Relaxed structures from a DFT study of the Σ7 (321)[-111] symmetric tilt grain boundary in rock-salt HfN

They can include metastable forms and reference structures, such as a clean host or a free molecule. Learned potentials proposed many of the starting structures, and made any amorphous part.

One form of the boundary (40 Hf and 40 N atoms), relaxed in r2SCAN:
80
Lattice="5.2254 4.8879 0 -2.6127 4.8879 0 0 0 25.5849" pbc="T T T"
N -1.304 3.564 0.32
Hf 2.61 3.579 0.338
N 3.925 5.316 0.925
Hf 0.006 5.316 0.965
Hf 0.001 2.157 1.538
N 1.304 7.068 1.534
N 1.305 3.893 2.091
Hf 2.573 8.79 2.203
N -1.37 5.662 2.787
Hf 2.606 5.679 2.764
N -1.292 2.549 3.316
Hf 2.568 2.567 3.335
Hf -0.072 4.217 3.901
N 3.989 4.216 3.976
Hf 0.048 1.168 4.602
N 1.188 2.932 5.362
N -1.406 4.575 5.526
Hf 2.541 4.62 5.54
Hf 2.496 7.779 5.557
N 1.277 5.893 6.635
N 3.835 4.019 7.115
Hf -0.111 4.082 7.055
Hf -0.022 7.153 7.681
N 3.847 7.315 7.718
Hf 2.653 5.57 8.316
N -1.275 5.477 8.357
Hf 2.573 8.709 8.824
N 1.277 3.758 8.878
Hf -0.006 1.994 9.448
N 1.264 6.915 9.457
Hf 0.005 5.129 10.135
N 3.918 5.161 10.111
N -1.311 3.406 10.692
Hf 2.593 3.414 10.69
N 1.301 1.67 11.302
Hf 2.605 6.555 11.276
N 1.326 4.807 11.941
Hf 2.609 9.71 11.885
Hf 0.009 3.07 12.526
N 1.306 7.961 12.517
Hf 0.002 6.197 13.13
N 3.917 6.212 13.113
N -1.312 4.459 13.718
Hf 2.607 4.46 13.757
N 1.309 2.708 14.327
Hf 2.611 7.619 14.33
N 1.308 5.883 14.884
Hf 0.039 0.986 14.995
Hf 0.006 4.097 15.556
N 3.983 4.113 15.58
Hf 0.045 7.209 16.127
N 3.904 7.226 16.109
Hf 2.685 5.559 16.693
N -1.376 5.56 16.768
Hf 2.565 8.608 17.394
N 1.425 6.843 18.154
Hf 0.117 1.997 18.349
Hf 0.072 5.155 18.333
N 4.019 5.201 18.319
N 1.335 3.883 19.427
Hf 2.724 5.694 19.847
N -1.222 5.757 19.908
N -1.235 2.461 20.511
Hf 2.634 2.623 20.474
Hf -0.04 4.206 21.109
N 3.888 4.298 21.149
Hf 0.04 1.067 21.616
N 1.335 6.018 21.671
N 1.349 2.861 22.249
Hf 2.618 7.782 22.24
N -1.305 4.615 22.904
Hf 2.608 4.647 22.928
Hf 0.019 6.362 23.483
N 3.924 6.37 23.484
Hf 0.008 3.22 24.069
N 1.311 8.106 24.094
Hf 0.004 0.066 24.678
N 1.286 4.969 24.734
N 1.307 1.815 25.309
Hf 2.604 6.706 25.318

One form of the boundary (40 Hf and 40 N atoms), relaxed in r2SCAN:
80
Lattice="5.2254 4.8879 0 -2.6127 4.8879 0 0 0 25.5164" pbc="T T T"
Hf -1.271 3.682 0.292
N 2.658 3.665 0.274
N 0.061 5.416 0.88
Hf 3.959 5.423 0.887
N 0.032 2.278 1.493
Hf 1.351 7.159 1.474
N 2.646 8.902 2.084
Hf 1.329 3.999 2.151
Hf -1.255 5.788 2.661
N 2.599 5.77 2.717
N 2.64 2.61 3.287
Hf -1.275 2.603 3.364
N 0.068 4.343 3.912
Hf 3.907 4.377 3.89
N 0.033 1.256 4.377
Hf 1.394 6.149 4.558
N 2.53 7.874 5.312
Hf 1.213 2.941 5.509
N 2.538 4.644 5.483
Hf -1.399 4.721 5.476
N -0.101 3.924 7.028
Hf 3.775 3.948 7.022
N 2.508 2.365 7.639
Hf 3.788 7.132 7.576
Hf -1.353 5.467 8.23
N 2.602 5.377 8.282
Hf 1.209 3.733 8.724
N 2.564 8.517 8.825
Hf 1.243 6.777 9.324
N -0.093 1.941 9.364
Hf 3.893 5.026 10.039
N -0.05 5.061 10.031
Hf -1.361 3.304 10.593
N 2.558 3.31 10.604
Hf 1.254 1.577 11.201
N 2.56 6.459 11.209
Hf 1.268 4.724 11.833
N 2.594 9.596 11.848
N -0.046 2.97 12.424
Hf 1.259 7.866 12.434
N -0.045 6.111 13.033
Hf 3.884 6.094 13.05
Hf -1.346 4.353 13.645
N 2.552 4.36 13.639
Hf 1.262 2.617 14.232
N 2.581 7.498 14.251
N -0.034 0.874 14.842
Hf 1.284 5.777 14.909
Hf 3.868 3.988 15.419
N 0.013 4.006 15.476
N -0.027 7.166 16.046
Hf 3.887 7.173 16.122
Hf -1.294 5.398 16.648
N 2.544 5.433 16.671
N 2.58 8.52 17.135
Hf 1.219 3.627 17.316
N 0.083 1.902 18.071
N 0.075 5.132 18.241
Hf 4.011 5.055 18.234
Hf 1.4 6.835 18.267
Hf -1.163 5.828 19.781
N 2.713 5.852 19.786
Hf -1.175 2.644 20.334
N 0.104 7.411 20.397
Hf 3.965 4.308 20.988
N 0.011 4.399 21.04
Hf 1.404 6.043 21.482
N 0.049 1.259 21.583
Hf 1.37 2.998 22.083
N 2.706 7.835 22.122
Hf -1.281 4.75 22.798
N 2.663 4.715 22.789
N 0.054 6.466 23.362
Hf 3.974 6.472 23.351
N 0.052 3.317 23.967
Hf 1.359 8.199 23.959
N 0.019 0.18 24.607
Hf 1.345 5.051 24.592
Hf 1.354 1.91 25.192
N 2.659 6.806 25.182

One form of the boundary (44 Hf and 44 N atoms), relaxed in r2SCAN:
88
Lattice="5.2254 4.8879 0 -2.6127 4.8879 0 0 0 27.7482" pbc="T T T"
N -0.062 3.72 0.301
Hf 3.854 3.732 0.311
N -0.082 0.583 0.926
Hf 1.257 5.467 0.88
N 2.536 7.202 1.534
Hf 1.222 2.293 1.551
Hf -1.381 4.074 2.083
N 2.572 4.061 2.096
N -0.116 5.861 2.72
Hf 3.843 5.811 2.858
N -0.069 2.624 3.37
Hf 1.145 7.603 3.454
Hf 1.17 4.484 3.752
N 2.575 9.302 3.786
N 2.407 6.211 4.484
Hf 1.006 1.199 5.063
Hf -1.449 3.047 5.112
N 2.443 3.007 5.116
N 2.674 9.259 6.446
Hf 1.255 4.271 6.513
Hf 1.258 7.445 6.74
N 0.02 2.555 6.852
N 0.022 5.725 7.545
Hf 4.01 5.711 7.504
N 2.721 3.92 8.128
Hf -1.274 3.968 8.139
Hf 1.371 2.186 8.686
N 2.653 7.109 8.752
N 0.029 0.477 9.329
Hf 1.384 5.36 9.353
N 0.061 3.61 9.947
Hf 1.36 8.488 9.904
N 0.057 6.751 10.546
Hf 3.984 6.752 10.563
N 2.682 4.999 11.14
Hf -1.243 5.008 11.163
N 2.666 8.155 11.749
Hf 1.36 3.271 11.762
N 0.068 1.52 12.372
Hf 1.388 6.397 12.37
Hf 3.972 4.666 12.948
N 0.053 4.661 12.958
Hf -1.252 2.915 13.572
N 2.686 2.904 13.58
Hf -1.242 6.044 14.185
N 2.674 6.056 14.175
Hf 1.356 4.309 14.755
N 2.695 9.193 14.8
N 0.077 2.573 15.408
Hf 1.39 7.482 15.425
N 0.041 5.714 15.97
Hf 3.994 5.702 15.957
N 2.729 3.915 16.594
Hf -1.231 3.965 16.733
N 2.681 7.152 17.244
Hf 1.467 2.173 17.328
Hf 1.443 5.292 17.626
N 0.038 0.474 17.66
N 0.206 3.565 18.359
Hf 1.607 8.577 18.938
Hf 4.062 6.729 18.986
N 0.17 6.768 18.99
N -0.061 0.517 20.32
Hf 1.358 5.505 20.387
Hf 1.355 2.331 20.614
N 2.593 7.221 20.726
Hf -1.398 4.065 21.378
N 2.591 4.051 21.419
Hf 3.887 5.808 22.013
N -0.109 5.856 22.002
N -0.041 2.667 22.626
Hf 1.242 7.59 22.56
Hf 1.228 4.416 23.227
N 2.583 9.298 23.203
Hf 1.253 1.288 23.778
N 2.552 6.166 23.821
Hf -1.371 3.023 24.437
N 2.556 3.024 24.42
N -0.069 4.777 25.014
Hf 3.856 4.768 25.037
N -0.053 1.621 25.623
Hf 1.253 6.505 25.636
Hf 1.225 3.379 26.244
N 2.544 8.256 26.246
Hf -1.359 5.11 26.822
N 2.56 5.115 26.832
Hf 3.865 6.86 27.446
N -0.074 6.872 27.454

One form of the boundary (78 Hf and 78 N atoms), relaxed in r2SCAN:
156
Lattice="5.2254 4.8879 0 -5.2254 9.7758 0 0 0 25.1172" pbc="T T T"
N 0.003 5.742 0.589
Hf 3.937 5.749 0.567
N -2.579 10.623 0.56
Hf 1.327 10.626 0.564
Hf -1.31 12.385 1.143
N -0.009 2.609 1.195
N -2.575 7.464 1.176
Hf 1.314 7.494 1.187
N -0.001 14.123 1.744
Hf 1.335 4.311 1.753
Hf -1.295 9.211 1.799
N 2.62 9.236 1.819
N 2.564 6.112 2.423
Hf -3.896 10.986 2.362
N 0.009 10.971 2.388
Hf -1.282 6.047 2.458
N 2.6 2.958 2.946
N -0.016 7.837 2.997
Hf -3.937 7.857 2.967
Hf -1.326 2.955 3.099
N 0.039 4.657 3.557
Hf 3.886 4.706 3.551
N -2.548 9.563 3.57
Hf 1.408 9.605 3.677
N -2.642 6.513 4.096
N -0.068 1.579 4.192
Hf 1.266 6.359 4.234
Hf -1.241 11.329 4.161
N 2.524 8.093 4.827
N -0.034 13.066 4.804
Hf 1.141 3.326 4.942
Hf -1.452 8.167 4.882
N 2.596 5.023 5.219
Hf -4.017 9.894 5.164
N 0.033 10.009 5.233
Hf 3.572 6.8 6.441
N -2.808 8.583 6.54
Hf 1.124 8.621 6.518
N -0.154 3.606 6.584
Hf 3.776 3.739 6.562
Hf 1.038 11.629 6.58
N -2.78 11.747 7.141
Hf -1.396 5.016 7.587
N 2.625 5.075 7.858
Hf -3.983 10.026 7.899
N -0.01 10.004 7.86
Hf 1.206 3.359 8.224
Hf -1.422 8.226 8.195
N 2.61 8.208 8.213
N -0.038 13.077 8.288
Hf -1.328 11.354 8.797
N -2.644 6.477 8.864
Hf 1.325 6.476 8.854
N -0.034 1.61 8.975
N -0.072 4.763 9.431
N -2.599 9.603 9.525
Hf 1.306 9.641 9.482
Hf 3.878 4.749 9.557
Hf -1.327 2.994 10.056
N 2.589 2.983 10.1
Hf -3.935 7.825 10.063
N -0.03 7.875 10.096
Hf -1.315 6.12 10.694
N 2.578 6.152 10.697
N -0.029 11.011 10.704
Hf 1.314 1.252 10.766
Hf 1.269 4.396 11.297
Hf -1.309 9.249 11.295
N 2.6 9.27 11.309
N 0.012 14.141 11.312
N -0.03 2.638 11.917
N -2.62 7.518 11.906
Hf 1.286 7.525 11.904
Hf -1.318 12.417 11.934
N -0.015 5.785 12.522
Hf 3.905 5.763 12.513
N -2.603 10.652 12.504
Hf 1.32 10.659 12.538
Hf -1.327 4.038 13.122
N 2.579 4.04 13.119
Hf -3.937 8.915 13.126
N -0.003 8.922 13.148
Hf 1.31 2.279 13.701
Hf -1.314 7.17 13.745
N 2.575 7.2 13.734
N 0.009 12.054 13.754
N 0.001 0.541 14.303
Hf -1.335 10.353 14.311
N -2.62 5.428 14.378
Hf 1.295 5.452 14.358
N -0.009 3.693 14.946
Hf 3.896 3.677 14.92
N -2.564 8.552 14.982
Hf 1.282 8.617 15.017
Hf 3.937 6.806 15.525
N -2.6 11.705 15.505
N 0.016 6.827 15.556
Hf 1.326 11.708 15.658
N 2.548 5.101 16.129
Hf -3.886 9.958 16.109
N -0.039 10.006 16.116
Hf -1.408 5.058 16.236
Hf 1.241 3.335 16.719
N 2.642 8.151 16.654
Hf -1.266 8.304 16.793
N 0.068 13.085 16.75
N 0.034 1.598 17.363
Hf 1.452 6.497 17.441
N -2.524 6.571 17.386
Hf -1.141 11.338 17.5
Hf 4.017 4.769 17.723
N -0.033 4.655 17.792
N -2.596 9.64 17.778
Hf -3.572 7.864 18.999
Hf -1.038 3.035 19.139
Hf -1.124 6.043 19.077
N 2.808 6.08 19.098
Hf -3.776 10.925 19.12
N 0.154 11.057 19.143
N 2.78 2.916 19.699
Hf 1.396 9.648 20.146
N 0.01 4.66 20.418
N -2.625 9.589 20.416
Hf 3.983 4.638 20.458
N 0.038 1.586 20.847
Hf 1.422 6.438 20.754
N -2.61 6.456 20.771
Hf -1.206 11.305 20.782
Hf 1.328 3.309 21.355
Hf -1.325 8.188 21.412
N 2.644 8.187 21.422
N 0.034 13.054 21.534
Hf -1.306 5.023 22.04
N 0.072 9.901 21.989
N 2.599 5.06 22.083
Hf -3.878 9.915 22.116
Hf 3.935 6.839 22.622
Hf 1.327 11.669 22.614
N 0.03 6.789 22.654
N -2.589 11.681 22.658
N 0.029 3.653 23.263
N -2.578 8.511 23.256
Hf 1.315 8.543 23.253
Hf -1.314 13.411 23.325
N -0.012 0.523 23.871
N -2.6 5.394 23.868
Hf 1.309 5.415 23.853
Hf -1.269 10.268 23.856
Hf 1.318 2.247 24.493
Hf -1.286 7.139 24.462
N 2.62 7.146 24.464
N 0.03 12.026 24.476
Hf -1.32 4.005 25.097
N 2.603 4.011 25.062
Hf -3.905 8.901 25.072
N 0.015 8.878 25.08

The cleaved cell (40 Hf and 40 N atoms, net moment 1.6 μB), relaxed in r2SCAN:
80
Lattice="5.2254 4.8879 0 -2.6127 4.8879 0 0 0 38.5164" pbc="T T F"
N -0.312 0.714 7.005
Hf 3.817 3.976 7.581
N -0.211 3.891 7.654
Hf 3.901 7.095 7.943
N -0.093 7.201 8.175
Hf -1.309 5.456 8.296
N 2.57 5.309 8.703
Hf 1.173 3.667 9.138
N 2.487 8.528 9.219
N -0.113 1.875 9.792
Hf 1.216 6.721 9.86
N -0.131 5.044 10.399
Hf 3.834 5.015 10.508
Hf -1.424 3.331 11.033
N 2.508 3.287 11.031
Hf 1.228 1.562 11.637
N 2.539 6.447 11.658
Hf 1.238 4.692 12.265
N 2.557 9.589 12.297
N -0.093 2.944 12.843
Hf 1.216 7.82 12.85
N -0.089 6.08 13.468
Hf 3.832 6.074 13.454
Hf -1.375 4.333 14.081
N 2.528 4.334 14.087
Hf 1.219 2.612 14.663
N 2.548 7.483 14.684
N -0.071 0.851 15.262
Hf 1.244 5.764 15.349
N -0.023 3.987 15.907
Hf 3.835 3.965 15.872
N -0.072 7.149 16.475
Hf 3.862 7.146 16.557
Hf -1.325 5.376 17.079
N 2.504 5.415 17.105
N 2.553 8.497 17.575
Hf 1.179 3.604 17.741
N 0.054 1.875 18.509
Hf 3.986 5.034 18.671
N 0.048 5.12 18.676
Hf 1.383 6.804 18.703
Hf -1.193 5.82 20.207
N 2.676 5.848 20.223
N 2.671 2.523 20.832
Hf -1.234 2.648 20.793
Hf 3.916 4.319 21.431
N -0.031 4.398 21.477
Hf 1.357 6.047 21.93
N 0.014 1.262 22.007
Hf 1.325 2.999 22.513
N 2.671 7.831 22.545
Hf -1.329 4.75 23.244
N 2.624 4.712 23.231
N 0.02 6.464 23.806
Hf 3.942 6.474 23.79
N 0.017 3.327 24.409
Hf 1.34 8.203 24.393
Hf 1.322 5.049 25.017
N -0.013 0.184 25.05
Hf 1.307 1.913 25.626
N 2.605 6.81 25.631
Hf -1.311 3.679 26.233
N 2.616 3.67 26.234
N 0.034 5.413 26.807
Hf 3.923 5.437 26.815
N 0.017 2.272 27.436
Hf 1.3 7.17 27.472
Hf 1.296 4.028 28.108
N 2.598 8.903 28.052
Hf -1.266 5.735 28.629
N 2.586 5.788 28.65
Hf -1.274 2.56 29.301
N 2.623 2.605 29.258
N -0.01 4.357 29.869
Hf 3.946 4.398 29.863
N 0.057 1.189 30.453
Hf 1.369 6.235 30.524
Hf 1.278 2.938 30.992
N 2.615 7.955 30.974
Hf -1.324 4.672 31.511

The cleaved cell (40 Hf and 40 N atoms, net moment 0.4 μB), relaxed in r2SCAN:
80
Lattice="5.2254 4.8879 0 -2.6127 4.8879 0 0 0 38.5164" pbc="T T F"
N -0.218 3.938 6.772
Hf 3.914 7.143 7.301
Hf -1.34 5.295 7.781
N 2.555 5.501 7.876
Hf 1.313 3.801 8.159
N 2.62 8.523 8.387
N -0.082 1.935 8.959
Hf 1.285 6.855 8.995
N -0.027 5.038 9.528
Hf 3.896 4.999 9.553
N 2.528 3.339 10.148
Hf -1.336 3.306 10.232
Hf 1.241 1.603 10.738
N 2.55 6.463 10.783
Hf 1.262 4.722 11.355
N 2.583 9.618 11.405
N -0.021 2.98 12.017
Hf 1.248 7.891 11.984
N -0.043 6.123 12.588
Hf 3.881 6.114 12.598
Hf -1.351 4.365 13.212
N 2.542 4.379 13.198
Hf 1.258 2.625 13.801
N 2.576 7.509 13.807
N -0.042 0.891 14.39
Hf 1.286 5.8 14.477
N 0.015 4.023 15.032
Hf 3.872 4.013 14.988
N -0.027 7.186 15.605
Hf 3.89 7.185 15.683
Hf -1.299 5.414 16.206
N 2.539 5.448 16.237
N 2.581 8.531 16.698
Hf 1.21 3.64 16.866
N 0.082 1.913 17.635
Hf 4.012 5.074 17.793
N 0.074 5.151 17.799
Hf 1.402 6.844 17.813
Hf -1.163 5.848 19.333
N 2.701 5.87 19.343
Hf -1.202 2.667 19.914
N 2.701 2.547 19.951
Hf 3.942 4.334 20.55
N -0.008 4.422 20.596
N 0.034 1.288 21.132
Hf 1.388 6.068 21.05
Hf 1.354 3.027 21.637
N 2.695 7.863 21.677
N 2.646 4.742 22.352
Hf -1.301 4.779 22.362
N 0.043 6.481 22.917
Hf 3.963 6.496 22.914
N 0.031 3.345 23.524
Hf 1.34 8.221 23.507
N 0.013 0.202 24.169
Hf 1.338 5.065 24.156
Hf 1.348 1.949 24.74
N 2.642 6.838 24.754
Hf -1.282 3.706 25.374
N 2.649 3.693 25.362
N 0.04 5.447 25.92
Hf 3.948 5.446 25.951
N 0.019 2.294 26.572
Hf 1.323 7.183 26.571
Hf 1.301 4.056 27.178
N 2.647 8.909 27.171
Hf -1.247 5.757 27.725
N 2.624 5.795 27.766
N 2.615 2.644 28.384
Hf -1.309 2.626 28.504
Hf 3.967 4.458 28.938
N -0.001 4.418 28.995
N 0.084 1.204 29.555
Hf 1.414 6.052 29.679
Hf 1.306 2.949 30.091
N 2.553 7.929 30.222
N 2.64 4.601 30.717
Hf -1.275 4.849 30.741
N -0.015 6.57 31.308
Hf 1.183 8.214 31.744
